Relaxed structures: amorphous SiO2/HfO2 with an oxide layer of 75% Cs and 25% Pa

Each slab has the added oxide between SiO2 below and HfO2 above. Learned potentials melted, quenched and relaxed it. DFT then relaxed only its middle, for up to 12 steps.

A slab (Cs6Hf24O104Pa2Si24), relaxed in r2SCAN:
160
Lattice="10.5 0 0 0 10.5 0 0 0 30" pbc="T T F"
O 6.141 0.869 5.061
O 5.346 5.989 5.239
O 4.824 8.987 5.182
O 8.602 1.873 5.348
O 6.362 3.542 5.287
O 3.577 0.885 5.681
Si 7.016 2.098 5.688
Si 4.957 0.007 5.789
O 0.947 1.643 5.822
O 10.083 3.88 5.811
Si 5.143 7.518 5.849
O 1.465 5.712 5.915
O 9.335 6.486 5.872
Si 9.977 2.309 6.157
Si 5.979 4.816 6.217
O 6.708 7.78 6.329
Si 10.425 5.354 6.367
Si 2.174 0.802 6.502
O 1.809 9.721 6.473
Si 7.979 6.825 6.747
O 3.753 7.246 6.712
O 7.331 5.355 6.936
Si 2.366 6.455 7.066
O 6.782 2.084 7.3
O 5.356 10.391 7.386
O 5.014 4.557 7.498
O 1.222 7.476 7.611
O 9.706 1.882 7.703
Si 1.21 9.049 7.821
O 10.347 5.186 7.982
O 2.41 1.189 8.098
O 8.545 7.534 8.067
O 10.334 9.829 8.096
Si 6.513 0.741 8.158
O 2.702 5.34 8.193
O 7.905 10.429 8.176
Si 9.359 0.531 8.537
Si 4.13 4.897 8.814
O 2.119 9.297 9.102
Si 2.926 0.153 9.382
Si 10.151 5.542 9.508
O 3.879 3.493 9.598
Si 8.194 7.855 9.623
O 4.386 9.889 9.624
O 6.24 1.307 9.65
O 4.755 5.917 9.881
O 6.619 8.183 9.897
O 9.582 0.805 10.103
O 8.899 6.319 10.099
O 9.135 8.807 10.436
O 0.582 4.833 10.505
O 2.767 1.23 10.553
Si 5.314 8.984 10.611
Si 3.463 2.64 10.913
Si 9.974 10.073 11.178
Si 6.045 1.173 11.269
O 2.588 6.094 11.416
Si 4.212 6.317 11.439
O 4.456 7.932 11.435
O 0.935 9.747 11.494
O 5.881 10.104 11.641
O 4.835 2.192 11.69
O 2.442 3.489 11.822
Si 1.613 4.891 11.868
O 7.296 1.693 12.111
Cs 7.459 4.567 12.08
O 9.073 10.32 12.509
O 4.945 5.564 12.592
O 0.704 5.091 13.132
Si 8.386 1.107 13.215
O 9.381 2.328 13.458
Cs 9.792 7.811 14.18
O 7.614 0.564 14.501
Pa 10.455 3.682 14.917
O 1.715 3.018 15.042
Cs 2.153 0.231 15.105
Cs 5.452 3.879 15.084
O 8.828 4.88 15.207
O 9.625 2.014 16.391
Pa 8.084 0.517 16.653
O 9.667 9.762 16.706
O 6.222 1.68 16.879
Cs 4.954 7.915 16.938
O 9.681 7.142 16.98
O 0.077 4.279 17.178
O 6.804 5.256 17.23
Hf 8.803 5.425 17.326
O 1.845 9.309 17.58
O 3.722 0.944 17.669
O 6.955 9.673 17.783
Si 5.119 1.642 18.057
Cs 2.762 4.819 18.108
Hf 0.078 8.51 18.193
Hf 10.14 2.659 18.303
O 5.063 3.15 18.743
O 8.392 3.663 18.67
O 8.65 1.15 19.016
O 1.311 1.562 18.978
O 1.031 6.897 18.98
Hf 2.681 10.234 19.127
O 8.231 6.139 19.21
O 5.107 6.162 19.218
Hf 6.59 4.829 19.259
O 5.508 0.813 19.436
O 9.001 8.829 19.638
Hf 7.313 10.099 19.739
O 3.8 8.687 19.798
O 1.128 9.293 20.097
O 10.371 3.379 20.272
Hf 4.837 2.345 20.823
O 3.178 3.398 20.79
O 6.681 3.381 20.804
Hf 4.938 7.339 20.776
Hf 8.395 7.267 20.807
Hf 1.507 7.456 20.781
O 6.641 8.564 20.757
Hf 1.474 2.258 20.893
Hf 8.537 2.36 20.86
O 3.184 0.876 21.116
O 7.12 0.874 21.339
O 6.723 6.083 21.314
O 3.189 6.426 21.338
O 10.196 1.157 21.428
O 10.248 6.569 21.352
O 1.499 2.195 22.974
O 4.993 2.197 22.972
O 8.501 2.195 22.971
O 1.498 7.444 22.969
O 4.993 7.447 22.969
O 8.501 7.445 22.966
O 1.503 4.917 23.165
O 5 4.921 23.164
O 8.503 4.919 23.158
O 1.502 10.168 23.163
O 5.001 10.172 23.163
O 8.502 10.17 23.165
Hf 6.753 6.036 23.45
Hf 3.25 0.789 23.456
Hf 6.752 0.787 23.455
Hf 10.253 0.786 23.456
Hf 3.251 6.038 23.455
Hf 10.253 6.036 23.452
Hf 1.502 3.451 24.558
Hf 5.001 3.454 24.555
Hf 8.503 3.453 24.551
Hf 1.501 8.7 24.554
Hf 5 8.703 24.553
Hf 8.502 8.699 24.552
O 3.25 2.162 24.928
O 6.75 2.162 24.923
O 10.252 2.159 24.927
O 3.249 7.411 24.924
O 6.751 7.41 24.918
O 10.251 7.408 24.921
O 3.254 4.604 24.985
O 6.754 4.602 24.979
O 10.25 4.602 24.981
O 10.252 9.849 24.983
O 3.252 9.853 24.983
O 6.751 9.851 24.982

A slab (Cs6Hf24O104Pa2Si24), relaxed in r2SCAN:
160
Lattice="10.5 0 0 0 10.5 0 0 0 30" pbc="T T F"
O 1.266 4.502 5.069
O 9.204 5.132 5.246
O 0.423 7.21 5.178
O 2.024 1.841 5.395
O 6.231 4.824 5.434
O 7.524 7.031 5.503
O 1.295 9.807 5.462
Si 0.225 5.643 5.634
O 9.134 9.117 5.617
O 6.347 9.361 5.584
O 3.734 3.728 5.778
Si 7.704 5.474 5.841
Si 2.143 3.384 5.898
Si 0.193 8.676 5.902
O 3.873 10.435 5.986
Si 2.305 0.413 6.128
Si 7.675 8.526 6.064
Si 4.957 4.532 6.463
Si 5.14 9.681 6.659
O 4.251 5.845 7.101
O 0.579 5.734 7.228
O 1.551 3.405 7.44
O 7.866 5.01 7.389
O 4.654 8.32 7.399
O 0.396 8.59 7.494
O 2.048 0.667 7.712
O 5.615 3.677 7.679
O 7.579 8.41 7.69
O 5.914 10.472 7.861
O 7.849 2.363 8.129
Si 7.139 3.821 8.209
Si 4.088 7.032 8.188
Si 1.022 4.642 8.352
O 2.556 7.418 8.539
Si 7.001 9.549 8.684
Si 1.189 8.236 8.842
O 10.354 1.319 8.865
Si 1.333 0.69 9.142
Si 8.776 1.504 9.197
O 8.193 10.494 9.194
O 10.2 4.678 9.339
O 2.189 4.845 9.48
O 4.827 6.471 9.489
O 7.088 4.339 9.737
O 0.143 7.34 9.686
O 1.338 9.627 9.663
O 6.42 8.813 10.011
O 2.2 1.542 10.181
Si 10.133 5.972 10.364
O 8.709 2.104 10.671
O 8.628 6.193 10.884
Si 2.065 4.846 11.124
Si 7.435 5.092 11.111
Si 4.7 6.386 11.094
O 4.869 10.482 11.316
Si 5.614 9.062 11.396
O 0.748 5.737 11.539
O 3.444 5.529 11.636
O 4.473 7.911 11.584
O 6.335 2.164 11.706
O 6.101 5.832 11.667
Si 2.253 1.868 11.798
O 1.768 3.451 11.834
Si 7.913 2.432 12.081
O 7.994 4.08 12.224
Cs 9.504 9.691 12.237
Si 5.168 1.248 12.321
O 3.79 2.058 12.336
O 1.399 0.897 12.673
O 6.557 8.992 12.698
O 8.522 1.669 13.275
O 5.618 0.654 13.754
Cs 2.453 8.945 13.816
Si 6.275 9.705 14.2
Cs 0.183 2.772 14.622
O 7.719 9.654 14.893
O 5.092 8.954 15.005
Cs 5.203 5.932 16.426
O 2.724 0.068 16.514
Cs 9.15 5.984 16.514
O 6.173 0.47 16.787
O 9.836 0.955 16.924
Hf 4.546 9.584 16.955
Pa 8.002 10.107 17.073
O 9.957 8.835 17.245
O 3.324 8.019 17.266
O 6.529 8.432 17.372
Hf 0.964 10.322 17.418
O 0.179 3.746 17.511
Cs 3.135 3 17.56
O 5.253 4.265 18.842
O 1.167 1.233 18.885
Pa 9.899 2.674 18.937
O 8.011 1.324 18.97
O 8.113 3.972 18.977
O 4.687 9.377 18.997
O 1.205 6.732 19.138
O 8.298 6.775 19.13
O 1.301 9.23 19.061
O 4.929 1.527 19.16
O 4.779 6.831 19.244
O 8.252 9.274 19.156
Hf 3.021 7.962 19.349
Hf 6.433 2.805 19.532
Hf 6.473 8.037 19.475
Hf 10.01 8.038 19.501
O 2.911 4.344 20.321
O 10.17 4.288 20.459
Hf 4.672 0.263 20.642
Hf 4.733 5.274 20.553
Hf 8.242 5.356 20.625
Hf 1.376 0.184 20.708
Hf 8.211 0.151 20.721
Hf 1.349 5.441 20.705
O 3.006 9.437 20.81
O 6.437 9.507 20.854
O 10.04 9.507 20.869
O 9.921 1.547 20.983
O 6.513 4.189 21.036
O 6.59 6.725 21.079
O 2.999 6.774 21.116
O 9.951 6.773 21.127
O 2.95 1.423 21.179
O 6.562 1.514 21.178
O 1.247 0.349 22.781
O 4.753 0.346 22.786
O 8.244 0.349 22.784
O 1.252 5.603 22.781
O 4.756 5.595 22.784
O 8.252 5.598 22.781
O 1.252 2.873 22.983
O 4.753 2.87 22.989
O 8.25 2.874 22.985
O 1.25 8.126 22.967
O 4.749 8.119 22.974
O 8.247 8.123 22.971
Hf 3 1.759 23.277
Hf 6.501 1.756 23.278
Hf 9.999 1.759 23.27
Hf 2.998 7.006 23.265
Hf 6.5 7.004 23.265
Hf 9.999 7.008 23.259
Hf 1.253 4.345 24.367
Hf 4.754 4.341 24.371
Hf 8.254 4.344 24.369
Hf 1.249 9.589 24.36
Hf 4.75 9.587 24.365
Hf 8.248 9.588 24.363
O 2.995 0.377 24.739
O 6.498 0.376 24.744
O 9.995 0.378 24.735
O 3 5.632 24.736
O 6.504 5.632 24.739
O 10.001 5.634 24.732
O 3.002 3.193 24.803
O 6.504 3.191 24.806
O 10.004 3.193 24.798
O 2.997 8.437 24.791
O 6.499 8.435 24.791
O 10 8.438 24.787

A slab (Cs6Hf24O104Pa2Si24), relaxed in r2SCAN:
160
Lattice="10.5 0 0 0 10.5 0 0 0 30" pbc="T T F"
O 4.432 2.27 5.022
O 1.666 3.479 5.139
O 6.175 0.134 5.308
O 7.003 2.709 5.44
O 9.395 3.806 5.367
Si 5.783 1.675 5.749
O 8.606 9.774 5.691
Si 3.135 2.977 5.755
O 7.207 5.324 5.982
O 6.801 7.912 5.964
O 0.163 8.031 6.014
Si 0.353 3.848 6.091
Si 7.929 3.869 6.093
Si 7.053 9.508 6.134
O 0.58 0.2 6.248
O 3.737 4.37 6.32
Si 10.016 9.482 6.431
O 2.503 6.864 6.467
O 0.433 5.36 6.707
O 2.725 1.775 6.761
Si 6.63 6.561 6.869
Si 0.928 6.899 6.92
Si 3.577 5.791 7.066
O 0.365 2.667 7.237
O 5.041 6.431 7.158
Si 1.262 1.297 7.25
O 5.627 1.62 7.384
O 8.175 3.65 7.679
O 6.676 9.743 7.707
O 9.646 9.429 7.999
O 7.392 6.573 8.314
Si 6.426 0.661 8.442
O 2.892 5.455 8.498
O 0.65 7.372 8.476
O 1.536 0.612 8.679
O 7.923 1.244 8.704
Si 8.04 2.821 9.048
Si 10.243 8.514 9.184
O 0.478 5.08 9.547
O 6.642 3.251 9.724
Si 7.825 6.796 9.849
O 5.888 0.324 9.93
Si 2.045 5.435 9.866
O 3.46 10.315 9.887
O 9.306 3.083 10.032
O 8.964 7.945 9.999
Si 1.851 10.454 10.113
O 0.713 9.296 10.203
Si 9.843 4.528 10.54
O 8.511 5.479 10.533
O 2.273 6.895 10.543
O 6.502 7.152 10.704
Si 4.553 0.627 10.796
O 4.627 2.238 11.05
O 2.361 4.352 11.046
Si 5.838 3.354 11.139
O 5.187 4.854 11.146
O 1.859 0.555 11.639
Si 5.625 6.274 11.784
O 10.425 4.485 12.067
Si 2.697 7.174 12.082
O 4.312 7.102 12.205
O 4.354 10.446 12.271
O 6.852 3.218 12.372
Si 1.6 4.476 12.526
O 2.316 8.657 12.522
Si 2.772 10.207 12.803
O 1.94 6.054 12.987
O 6.528 6.156 13.102
Cs 7.017 9.412 13.314
O 1.909 3.446 13.633
Cs 10.375 1.159 13.801
Pa 7.972 4.665 13.775
O 2.538 0.079 14.29
O 9.134 3.416 14.795
O 8.606 6.21 15.13
O 6.712 4.052 15.224
Cs 4.26 2.115 15.307
O 7.23 0.972 15.718
O 8.52 8.747 15.709
Cs 4.674 5.896 16.108
Cs 0.853 4.758 16.328
Hf 7.899 2.776 16.443
Si 8.444 7.25 16.385
O 9.53 1.301 16.689
Cs 1.587 9.045 16.873
Hf 8.216 10.264 16.982
O 7.044 7.138 17.201
O 9.716 7.161 17.384
O 6.287 2.721 17.645
O 1.539 2.507 17.956
O 9.052 3.397 18.001
O 6.966 10.424 18.494
Hf 10.208 1.736 18.605
O 9.453 10.233 18.628
O 4.988 5.598 18.884
O 1.327 0.351 19.137
O 4.397 0.764 19.052
O 0.997 5.809 19.056
Hf 6.247 1.64 19.255
O 8.157 5.513 19.252
Hf 6.487 6.931 19.256
Hf 2.722 1.761 19.388
Hf 9.781 6.841 19.413
O 5.351 8.47 19.523
O 8.278 1.796 19.831
O 8.07 8.101 19.899
O 3.05 3.512 20.24
O 0.021 3.152 20.283
O 0.016 8.299 20.434
Hf 8.329 10.04 20.4
O 6.23 3.319 20.487
Pa 8.43 3.891 20.496
Hf 1.377 4.748 20.64
Hf 4.698 4.796 20.648
O 2.896 8.68 20.586
Hf 4.506 9.753 20.679
Hf 1.24 9.71 20.797
O 6.424 0.331 21.079
O 9.951 5.604 21.149
O 9.985 0.414 21.213
O 2.908 0.734 21.195
O 3.003 5.825 21.227
O 6.315 5.987 21.153
O 1.211 4.597 22.817
O 4.71 4.6 22.815
O 8.22 4.598 22.817
O 1.212 9.847 22.816
O 8.22 9.847 22.817
O 4.713 9.851 22.816
O 1.211 1.875 23.012
O 4.708 1.878 23.009
O 8.209 1.875 23.014
O 1.208 7.125 23.015
O 4.708 7.127 23.012
O 8.205 7.124 23.014
Hf 2.959 0.764 23.299
Hf 6.458 0.765 23.3
Hf 9.96 0.762 23.299
Hf 2.957 6.014 23.301
Hf 6.456 6.014 23.302
Hf 9.957 6.012 23.302
Hf 1.211 3.349 24.401
Hf 4.709 3.349 24.399
Hf 8.212 3.349 24.401
Hf 1.209 8.6 24.401
Hf 4.709 8.6 24.401
Hf 8.209 8.598 24.401
O 2.961 2.203 24.826
O 6.457 2.204 24.825
O 9.96 2.203 24.823
O 2.959 4.645 24.774
O 6.46 4.643 24.771
O 9.961 4.643 24.776
O 2.959 7.454 24.827
O 6.455 7.453 24.829
O 9.956 7.452 24.826
O 2.958 9.894 24.772
O 6.461 9.894 24.771
O 9.961 9.892 24.774

A slab (Cs6Hf24O104Pa2Si24), relaxed in r2SCAN:
160
Lattice="10.5 0 0 0 10.5 0 0 0 30" pbc="T T F"
O 7.487 4.775 5.045
O 4.785 4.361 5.154
O 6.222 2.207 5.317
O 2.153 3.563 5.514
O 9.976 4.324 5.478
O 9.567 6.902 5.51
Si 6.265 3.812 5.603
O 1.538 8.068 5.73
O 0.274 1.742 5.804
Si 8.825 5.439 5.808
O 9.984 9.557 5.899
O 6.051 10.086 5.877
O 8.296 1.01 5.971
Si 0.625 3.317 6.048
Si 3.409 4.463 6.037
O 2.889 5.972 6.059
O 4.306 8.141 6.134
Si 10.488 8.053 6.248
Si 6.728 1.001 6.301
Si 9.77 0.587 6.391
Si 2.859 7.511 6.499
Si 5.507 8.925 6.88
O 6.395 3.799 7.224
O 8.242 5.737 7.294
O 6.797 7.999 7.318
O 0.604 3.731 7.603
O 3.838 4.085 7.571
O 6.477 1.127 7.929
O 0.049 7.833 7.9
O 9.853 0.628 7.998
Si 7.15 6.618 8.111
O 2.609 7.785 8.082
Si 5.287 4.387 8.233
O 4.895 9.647 8.199
O 5.663 5.964 8.299
Si 1.259 8.146 8.951
Si 5.792 0.185 9.063
Si 0.803 3.522 9.178
Si 0.231 0.656 9.343
O 1.214 1.951 9.368
O 1.022 9.709 9.489
O 7.746 6.898 9.572
O 5.34 3.77 9.712
O 1.887 4.576 9.758
O 4.856 1.16 9.915
O 9.874 3.941 9.891
O 6.856 9.964 10.077
O 1.273 7.162 10.248
O 9.614 0.998 10.468
Si 5.431 2.472 10.671
O 7.065 2.272 10.893
Si 1.751 5.721 10.91
Si 7.405 6.774 11.149
Si 8.509 1.711 11.411
Si 9.59 4.461 11.412
O 5.819 6.597 11.411
O 8.345 5.506 11.652
O 3.144 5.885 11.684
Si 7.181 9.692 11.669
O 7.891 8.216 11.799
O 0.471 5.235 11.873
O 4.591 2.597 12.017
O 9.167 3.035 12.175
O 8.13 0.388 12.308
O 3.443 0.199 12.525
Si 4.495 6.557 12.45
O 5.881 9.764 12.553
O 1.888 2.422 12.68
O 3.93 8.095 12.656
Si 3.318 1.833 12.9
Cs 0.653 9.397 12.883
Si 4.403 9.56 13.19
O 4.907 5.771 13.747
Cs 6.484 3.24 14.18
O 3.89 1.996 14.417
Cs 2.406 4.815 14.803
O 4.514 9.691 14.763
Cs 10.289 2.186 15.198
O 1.84 0.036 15.427
O 9.678 9.904 15.55
Cs 7.091 9.104 15.919
Pa 3.656 0.716 16.251
O 1.34 7.769 16.392
Hf 0.575 9.614 16.738
O 5.319 1.958 16.849
Cs 5.534 5.447 16.887
O 2.342 2.272 17.011
O 2.437 10.264 18.025
O 3.551 6.928 18.192
Hf 1.61 7.155 18.227
O 5.011 10.139 18.232
O 0.031 0.398 18.501
O 7.468 2.833 18.547
O 7.402 7.978 18.545
O 10.408 8.365 18.452
O 0.069 2.963 18.589
O 7.724 5.409 18.62
O 0.265 5.716 18.648
O 7.523 0.309 18.742
Hf 5.835 1.526 18.742
Hf 1.716 1.691 18.799
Hf 9.011 6.829 19.112
Hf 9.018 1.722 19.21
O 3.97 4.614 19.154
O 3.772 1.637 19.371
Hf 3.664 9.863 19.787
O 2.108 8.331 19.911
Hf 3.908 6.478 20.092
Pa 6.97 9.2 20.112
Hf 0.309 4.312 20.219
Hf 7.319 4.266 20.193
O 4.944 8.27 20.22
Hf 0.227 9.514 20.235
O 5.81 2.875 20.415
O 1.839 3.002 20.421
Hf 3.852 3.345 20.543
O 1.876 0.316 20.63
O 9.053 3.151 20.614
O 9.017 8.282 20.561
O 5.552 0.267 20.7
O 9.207 0.387 20.749
O 2.077 5.699 20.743
O 9.107 5.638 20.752
O 5.679 5.662 20.778
O 0.31 4.406 22.38
O 3.813 4.403 22.378
O 7.307 4.405 22.377
O 0.315 9.656 22.384
O 3.808 9.654 22.378
O 7.309 9.654 22.38
O 0.31 1.684 22.576
O 3.808 1.682 22.577
O 7.31 1.681 22.574
O 0.311 6.934 22.574
O 3.81 6.931 22.572
O 7.311 6.933 22.575
Hf 2.059 0.569 22.866
Hf 5.558 0.569 22.862
Hf 9.06 0.571 22.865
Hf 2.06 5.819 22.86
Hf 5.559 5.819 22.861
Hf 9.059 5.821 22.862
Hf 0.31 3.157 23.964
Hf 3.809 3.157 23.965
Hf 7.309 3.157 23.962
Hf 0.312 8.405 23.966
Hf 3.81 8.406 23.962
Hf 7.31 8.406 23.965
O 2.061 4.452 24.336
O 5.56 4.453 24.338
O 9.057 4.453 24.336
O 2.063 9.701 24.342
O 5.557 9.702 24.337
O 9.059 9.702 24.34
O 2.058 2.01 24.391
O 5.56 2.011 24.387
O 9.059 2.012 24.389
O 2.062 7.258 24.387
O 5.561 7.26 24.386
O 9.061 7.26 24.389

A slab (Cs6Hf24O104Pa2Si24), relaxed in r2SCAN:
160
Lattice="10.5 0 0 0 10.5 0 0 0 30" pbc="T T F"
O 8.751 1.072 5.267
O 0.899 1.515 5.384
O 9.747 3.645 5.475
O 7.981 8.925 5.545
O 6.188 0.344 5.745
O 3.649 1.097 5.799
O 9.071 6.394 5.751
Si 9.928 2.061 5.855
Si 7.746 10.481 5.984
O 7.373 4.471 6.123
Si 8.949 4.845 6.256
Si 2.13 1.106 6.382
Si 8.864 7.868 6.426
O 10.311 8.581 6.505
Si 5.07 1.144 6.597
O 5.533 2.681 6.763
O 1.906 10.106 6.959
Si 6.373 3.944 7.274
O 9.815 1.931 7.484
O 2.064 2.247 7.516
O 8.029 0.079 7.59
O 5.334 5.141 7.615
Si 0.784 9.171 7.642
O 9.45 4.824 7.813
O 8.181 7.773 7.911
O 4.922 0.519 8.097
O 1.421 7.861 8.328
Si 9.256 0.728 8.423
O 7.304 3.575 8.568
O 10.433 10.126 8.654
O 3.167 4.187 8.764
Si 4.35 5.271 8.883
Si 2.384 2.801 8.979
O 3.718 6.763 8.963
Si 8.576 4.351 9.103
Si 8.071 7.285 9.464
Si 2.484 7.604 9.535
Si 4.839 1.196 9.595
O 3.193 1.518 9.681
O 8.014 5.701 9.725
O 8.61 0.919 9.878
O 1.2 3.205 9.965
O 5.283 2.687 10.11
O 9.243 3.393 10.176
O 5.272 5.36 10.238
O 9.508 7.649 10.168
O 6.658 7.698 10.172
O 5.976 0.241 10.342
O 3.044 8.882 10.424
O 1.583 6.821 10.619
Si 7.434 0.682 11.001
Si 0.073 3.665 11.07
Si 5.84 6.604 11.142
Si 0.034 6.823 11.128
O 10.351 5.257 11.343
Cs 0.894 0.385 11.457
O 7.132 2.095 11.739
Si 5.615 2.757 11.754
O 4.457 7.222 11.817
Si 3.579 8.574 11.972
O 8.104 10.222 12.117
O 6.852 6.287 12.35
O 4.556 1.651 12.376
O 0.313 2.944 12.434
O 10.41 7.546 12.545
O 4.514 9.658 12.643
O 5.518 4.013 12.659
O 2.287 8.451 12.986
Cs 2.889 4.867 13.132
Si 4.718 0.519 13.544
Si 0.776 8.319 13.671
Cs 8.415 3.412 13.858
Si 6.895 6.625 13.967
O 6.878 8.29 13.967
O 10.442 9.665 13.998
O 6.276 0.524 14.109
Pa 8.099 9.907 14.29
O 8.435 6.205 14.428
O 3.702 0.661 14.735
O 5.755 6.06 14.902
O 0.928 7.396 14.98
O 8.647 1.053 15.786
Cs 5.291 3.215 15.801
Cs 4.037 8.187 15.813
O 8.593 8.445 15.956
Cs 1.368 1.081 16.086
Pa 9.801 6.348 16.086
O 8.61 4.892 16.956
O 1 5.492 17
O 6.631 10.127 17.265
Hf 8.404 1.073 17.709
Hf 7.845 8.518 17.811
O 9.254 7.088 18.138
O 9.356 9.889 18.268
O 3.743 1.165 18.442
O 3.354 4.082 18.415
O 10.024 1.854 18.624
O 3.215 6.738 18.645
O 6.47 7.048 18.55
O 6.77 1.776 18.716
O 6.531 4.396 18.814
Hf 5.412 0.144 18.915
Hf 1.629 5.231 18.89
Hf 8.356 5.384 18.969
Hf 4.816 5.372 19.069
O 10.204 4.67 19.23
O 7.244 9.446 19.632
O 1.341 9.045 19.839
O 4.637 8.991 19.81
Hf 3.285 2.449 19.912
Hf 10.322 10.324 20.062
O 1.64 3.56 20.172
Hf 2.873 7.925 20.273
Hf 6.566 2.914 20.377
Hf 10.187 2.927 20.353
O 4.739 3.785 20.442
O 8.338 3.749 20.466
Hf 6.455 7.888 20.46
O 1.21 1.157 20.631
O 1.604 6.371 20.623
O 8.073 6.617 20.634
O 8.748 1.087 20.713
O 5.052 1.265 20.655
O 4.852 6.526 20.712
O 3.137 4.766 22.294
O 6.638 4.767 22.292
O 10.145 4.774 22.297
O 3.138 10.018 22.289
O 6.642 10.017 22.29
O 10.137 10.023 22.291
O 3.139 2.044 22.486
O 6.641 2.043 22.485
O 10.14 2.051 22.483
O 3.14 7.293 22.488
O 6.641 7.293 22.486
O 10.142 7.299 22.485
Hf 1.388 0.932 22.772
Hf 4.889 0.93 22.773
Hf 8.392 0.931 22.775
Hf 1.39 6.18 22.78
Hf 4.89 6.18 22.777
Hf 8.392 6.182 22.776
Hf 3.139 3.515 23.877
Hf 6.641 3.515 23.875
Hf 10.141 3.517 23.877
Hf 3.141 8.767 23.874
Hf 6.642 8.766 23.875
Hf 10.141 8.769 23.875
O 4.888 4.808 24.25
O 8.387 4.809 24.247
O 1.389 10.061 24.244
O 4.89 10.059 24.246
O 8.388 10.059 24.25
O 1.388 2.367 24.301
O 4.891 2.367 24.3
O 8.392 2.368 24.303
O 1.39 4.81 24.256
O 1.39 7.62 24.304
O 4.891 7.618 24.3
O 8.392 7.618 24.303

A slab (Cs6Hf24O104Pa2Si24), relaxed in r2SCAN:
160
Lattice="10.5 0 0 0 10.5 0 0 0 31" pbc="T T F"
O 8.5 3.417 5.234
O 6.526 1.433 5.752
Si 7.221 2.867 6.153
O 3.839 0.305 6.322
O 5.876 3.805 6.366
Si 9.366 3.855 6.623
Si 5.399 0.698 6.718
O 0.466 3.497 6.843
O 9.153 5.465 6.775
O 6.089 9.77 6.986
O 1.533 9.385 7.173
Si 2.679 0.043 7.469
O 8.234 2.994 7.505
O 3.312 3.668 7.466
O 7.688 7.738 7.564
O 1.906 1.447 7.701
Si 4.943 3.433 7.677
Si 1.785 3.06 7.768
O 5.182 1.82 7.908
Si 8.811 6.591 7.896
O 10.291 7.312 8.088
Si 6.584 8.789 8.153
Si 1.046 8.331 8.352
O 2.461 7.602 8.795
O 5.242 8.067 8.776
O 3.459 9.999 8.815
O 5.672 4.279 8.856
O 8.081 5.749 9.094
O 7.314 9.8 9.202
O 1.367 3.552 9.264
Si 3.756 8.474 9.347
O 0.505 9.265 9.566
Si 6.701 5.142 9.816
O 5.637 6.14 10.573
O 7.884 1.336 10.728
Si 7.048 10.453 10.688
O 10.3 2.188 10.848
Si 1.083 3.14 10.786
O 1.118 7.055 10.877
O 3.893 8.112 10.921
Si 0.302 8.427 10.963
O 7.423 4.385 11.055
O 5.528 0.2 11.218
O 9.266 8.111 11.343
O 2.345 2.419 11.473
Si 4.434 6.686 11.54
O 0.767 4.518 11.558
Si 9.055 1.763 11.765
O 3.125 5.733 11.784
Si 1.506 5.897 11.912
O 7.592 9.536 11.922
O 0.511 9.376 12.256
Si 9.287 9.426 12.513
Si 7.844 4.304 12.612
Si 5.187 0.325 12.843
O 9.351 0.559 12.773
O 8.666 2.946 12.79
O 3.593 0.643 12.89
Si 2.853 2.081 12.971
O 5.086 6.908 12.983
O 8.771 5.51 13.235
O 5.98 1.644 13.449
O 3.928 3.246 13.393
O 0.928 6.307 13.376
O 6.464 4.242 13.469
Pa 6.983 7.806 13.554
O 5.641 9.543 13.706
O 1.613 2.052 14.013
Si 5.438 3.085 14.007
O 8.854 8.807 13.968
Si 10.167 5.644 14.266
O 0.269 4.159 14.605
Cs 1.632 9.507 14.914
Si 1.039 2.914 15.302
O 6.691 7.317 15.341
Cs 3.383 5.821 15.42
O 9.789 6.451 15.531
O 5.382 3.271 15.594
O 3.851 0.698 15.767
Cs 7.902 0.83 15.813
O 0.047 2.143 16.309
O 2.284 3.249 16.32
Hf 4.139 2.146 16.842
Cs 4.864 8.757 17.015
Cs 7.998 4.348 17.099
O 1.466 0.042 17.64
Cs 8.72 8.055 17.581
O 5.648 1.409 17.909
O 1.785 7.301 18.049
Hf 1.134 2.078 18.135
O 3.115 1.996 18.718
O 6.603 6.396 18.683
Hf 1.663 9.104 18.897
O 0.578 4.062 19.109
O 10.21 1.316 19.181
O 6.179 9.495 19.302
Hf 1.64 5.882 19.535
Hf 5.018 0.752 19.646
O 3.297 4.829 19.649
O 3.462 9.714 19.601
O 6.966 3.894 19.775
O 10.368 9.194 19.776
O 10.274 6.197 20.41
Pa 6.582 5.911 20.544
O 6.904 0.952 20.59
O 1.945 7.628 20.696
O 4.817 2.299 20.992
O 8.114 7.688 20.952
Hf 10.416 0.822 21.052
O 1.339 2.408 21.134
Hf 3.207 3.484 21.119
Hf 10.285 4.04 21.103
O 5.248 7.612 21.145
Hf 6.896 9.391 21.09
Hf 7.008 2.769 21.343
Hf 10.07 8.017 21.315
Hf 3.599 8.637 21.333
O 9.061 2.366 21.37
O 5.125 4.784 21.742
O 1.613 4.906 21.69
O 8.841 10.034 21.738
O 1.468 10.095 21.726
O 5 10.129 21.735
O 8.44 4.839 21.754
O 10.336 3.593 23.349
O 3.335 8.837 23.341
O 6.835 8.841 23.346
O 10.334 8.843 23.349
O 3.333 3.585 23.35
O 6.83 3.589 23.353
O 3.336 0.864 23.544
O 6.837 0.868 23.538
O 10.336 0.869 23.536
O 3.334 6.111 23.537
O 6.836 6.116 23.54
O 10.333 6.12 23.547
Hf 1.581 5.001 23.832
Hf 5.084 4.996 23.831
Hf 8.585 5.003 23.834
Hf 1.585 10.251 23.828
Hf 5.086 10.25 23.828
Hf 8.586 10.252 23.828
Hf 3.335 2.334 24.934
Hf 6.836 2.334 24.934
Hf 10.336 2.336 24.93
Hf 3.336 7.584 24.925
Hf 6.836 7.587 24.929
Hf 10.335 7.59 24.934
O 1.581 3.628 25.306
O 5.081 3.629 25.31
O 8.587 3.628 25.304
O 1.587 8.88 25.3
O 5.084 8.879 25.299
O 8.584 8.881 25.302
O 1.584 1.186 25.357
O 5.088 1.187 25.355
O 8.586 1.186 25.356
O 1.587 6.439 25.358
O 5.085 6.438 25.352
O 8.583 6.44 25.363
